Relaxed surfaces of FeGaO3 (R3c)

Miller indices refer to the conventional cell with roughly a = 5.0 Å, c = 13.6 Å. A slab's termination, or an adsorbate's site, needn't be the most stable one. Unless it was free, the lattice is the bulk crystal's, which may come from another functional.

A (01-12) slab (6 Fe, 6 Ga and 18 O atoms), relaxed in r2SCAN+rVV10+U with the first 10 atoms held:
30
Lattice="5.0219 0 0 0 5.3619 0 0 0 23.6764" pbc="T T F"
O 1.723 1.519 10.728
O 0.788 4.2 10.728
Ga 0 2.309 11.063
Ga 2.511 4.99 11.063
O 4.034 0.83 11.8
O 3.498 3.511 11.8
Fe 2.511 2.024 12.603
Fe 0 4.705 12.603
O 1.775 0.092 12.948
O 0.736 2.773 12.948
O 3.267 1.069 7.074
O 4.267 3.75 7.072
Ga 4.828 1.992 7.504
Ga 2.707 4.673 7.505
O 0.952 0.559 8.055
O 1.56 3.24 8.055
Fe 2.453 1.699 8.899
Fe 0.058 4.38 8.898
O 4.257 2.448 9.326
O 3.277 5.129 9.327
O 3.323 1.887 14.343
O 4.21 4.568 14.343
Ga 0.06 2.608 14.756
Ga 2.451 5.288 14.756
O 0.992 1.124 15.536
O 1.519 3.805 15.536
Fe 2.672 2.282 16.17
Fe 4.86 4.963 16.17
O 3.275 0.495 16.557
O 4.258 3.176 16.556

A (10-14) slab (16 Fe, 16 Ga and 48 O atoms), relaxed in r2SCAN+rVV10+U with the first 36 atoms held:
80
Lattice="7.3464 0 0 0 10.0437 0 0 0 24.8206" pbc="T T F"
O 7.277 0.736 10.578
O 3.604 4.286 10.578
O 7.277 5.758 10.578
O 3.604 9.308 10.578
Ga 1.685 0 10.871
Ga 5.358 0 10.871
Ga 1.685 5.022 10.871
Ga 5.358 5.022 10.871
Fe 3.193 2.511 11.293
Fe 6.867 2.511 11.293
Fe 3.193 7.533 11.293
Fe 6.867 7.533 11.293
O 4.954 1.723 11.628
O 1.281 3.299 11.628
O 4.954 6.745 11.628
O 1.281 8.32 11.628
O 2.287 0.987 12.41
O 5.96 4.034 12.41
O 2.287 6.009 12.41
O 5.96 9.056 12.41
O 7.037 1.775 13.248
O 3.364 3.247 13.248
O 7.037 6.797 13.248
O 3.364 8.269 13.248
Ga 1.445 2.511 13.542
Ga 5.118 2.511 13.542
Ga 1.445 7.533 13.542
Ga 5.118 7.533 13.542
Fe 2.953 0 13.964
Fe 6.626 0 13.964
Fe 2.953 5.022 13.964
Fe 6.626 5.022 13.964
O 4.714 0.788 14.298
O 1.04 4.234 14.298
O 4.714 5.809 14.298
O 1.04 9.256 14.298
O 2.651 1.228 7.187
O 6.325 8.815 7.187
O 4.266 3.486 7.722
O 0.594 6.557 7.722
O 7.243 1.822 7.818
O 3.57 8.222 7.818
Ga 1.647 2.328 8.207
Ga 5.32 7.716 8.206
Fe 3.306 0.088 8.444
Ga 5.579 2.446 8.373
Ga 1.906 7.598 8.373
Fe 6.979 9.956 8.444
O 1.581 4.148 8.706
Fe 3.506 4.831 8.657
Fe 7.179 5.213 8.657
O 5.254 5.896 8.706
O 5.102 0.755 8.962
O 1.428 9.289 8.962
O 6.243 3.602 9.735
O 2.57 6.442 9.735
O 2.462 1.557 9.796
O 6.136 8.487 9.796
O 5.775 3.465 15.025
O 2.102 6.578 15.025
O 2.035 1.455 15.11
O 5.709 8.589 15.109
O 3.193 4.28 15.889
O 6.867 5.764 15.889
Ga 4.8 0.131 16.108
O 6.746 0.731 16.121
O 3.073 9.313 16.121
Ga 1.127 9.913 16.108
Ga 1.201 4.927 16.362
Ga 4.874 5.117 16.362
Fe 2.764 2.571 16.552
Fe 6.438 7.473 16.552
Fe 6.322 2.676 16.739
Fe 2.649 7.368 16.739
O 4.364 1.67 17.013
O 0.964 3.129 16.971
O 4.637 6.914 16.97
O 0.691 8.373 17.013
O 5.582 4.05 17.653
O 1.909 5.994 17.653

A (11-20) slab (10 Fe, 10 Ga and 30 O atoms), relaxed in r2SCAN+rVV10+U:
50
Lattice="5.3619 0 0 0.6585 7.3168 0 0 0 26.1587" pbc="T T F"
O 3.2 5.483 7.12
O 0.791 0.737 7.339
O 4.835 2.924 7.375
Fe 1.84 6.303 8.009
Fe 1.263 2.529 8.073
Ga 4.495 4.635 8.062
Ga 4.449 1.109 8.157
O 1.165 4.407 8.719
O 5.134 6.586 8.722
O 2.863 1.79 8.969
O 0.192 1.83 9.683
O 3.838 4.377 9.83
O 2.458 6.608 9.849
Ga 1.945 4.722 10.495
Fe 4.39 6.259 10.521
Ga 1.673 1.046 10.602
Fe 4.024 2.615 10.619
O 3.548 0.733 11.342
O 2.11 2.951 11.29
O 0.506 5.454 11.524
O 3.193 5.469 12.1
O 0.864 0.727 12.313
O 4.802 2.946 12.366
Ga 4.333 1.068 13.09
Fe 1.381 2.592 13.093
Ga 4.662 4.726 13.069
Fe 1.71 6.251 13.066
O 1.193 4.386 13.846
O 5.131 6.604 13.792
O 2.864 1.811 14.059
O 0.177 1.796 14.635
O 3.877 4.391 14.816
O 2.439 6.61 14.869
Fe 4.353 6.274 15.54
Fe 4.06 2.601 15.638
Ga 2.002 4.704 15.557
Ga 1.616 1.064 15.664
O 3.508 0.719 16.328
O 2.129 2.949 16.309
O 0.521 5.488 16.476
O 3.191 5.448 17.189
O 0.835 0.748 17.44
O 4.804 2.927 17.437
Ga 4.778 4.768 18.002
Ga 4.165 0.976 18.097
Fe 1.511 2.644 18.15
Fe 1.592 6.188 18.085
O 1.12 4.395 18.82
O 5.164 6.582 18.784
O 2.87 1.824 19.038

A (0001) slab (6 Fe, 6 Ga and 18 O atoms), relaxed in r2SCAN+rVV10+U with the first 10 atoms held:
30
Lattice="5.0219 0 0 -2.5109 4.3491 0 0 0 27.0782" pbc="T T F"
Fe 0 2.899 11.58
O 3.498 0.03 12.397
O 0.788 1.304 12.397
O 3.247 3.015 12.397
Ga 2.511 1.45 13.243
Fe 0 0 13.836
O 1.775 0.115 14.653
O 4.034 1.48 14.653
O 1.723 2.754 14.653
Ga 0 2.899 15.498
Fe 0 0 7.594
O 3.238 0.039 7.881
O 0.926 1.525 7.881
O 3.369 2.785 7.881
Ga 0 2.899 8.811
Fe 2.511 1.45 9.127
O -0.761 1.549 10.131
O 1.55 2.916 10.131
O -0.789 4.233 10.131
Ga 0 0 10.994
Fe 2.511 1.45 16.062
O 0.756 1.54 16.932
O -1.555 2.924 16.932
O 0.799 4.234 16.932
Ga 0 0 17.937
Fe 0 2.899 18.301
O -0.746 1.359 19.187
O 1.707 3.023 19.187
O -0.96 4.316 19.187
Ga 2.511 1.45 19.279
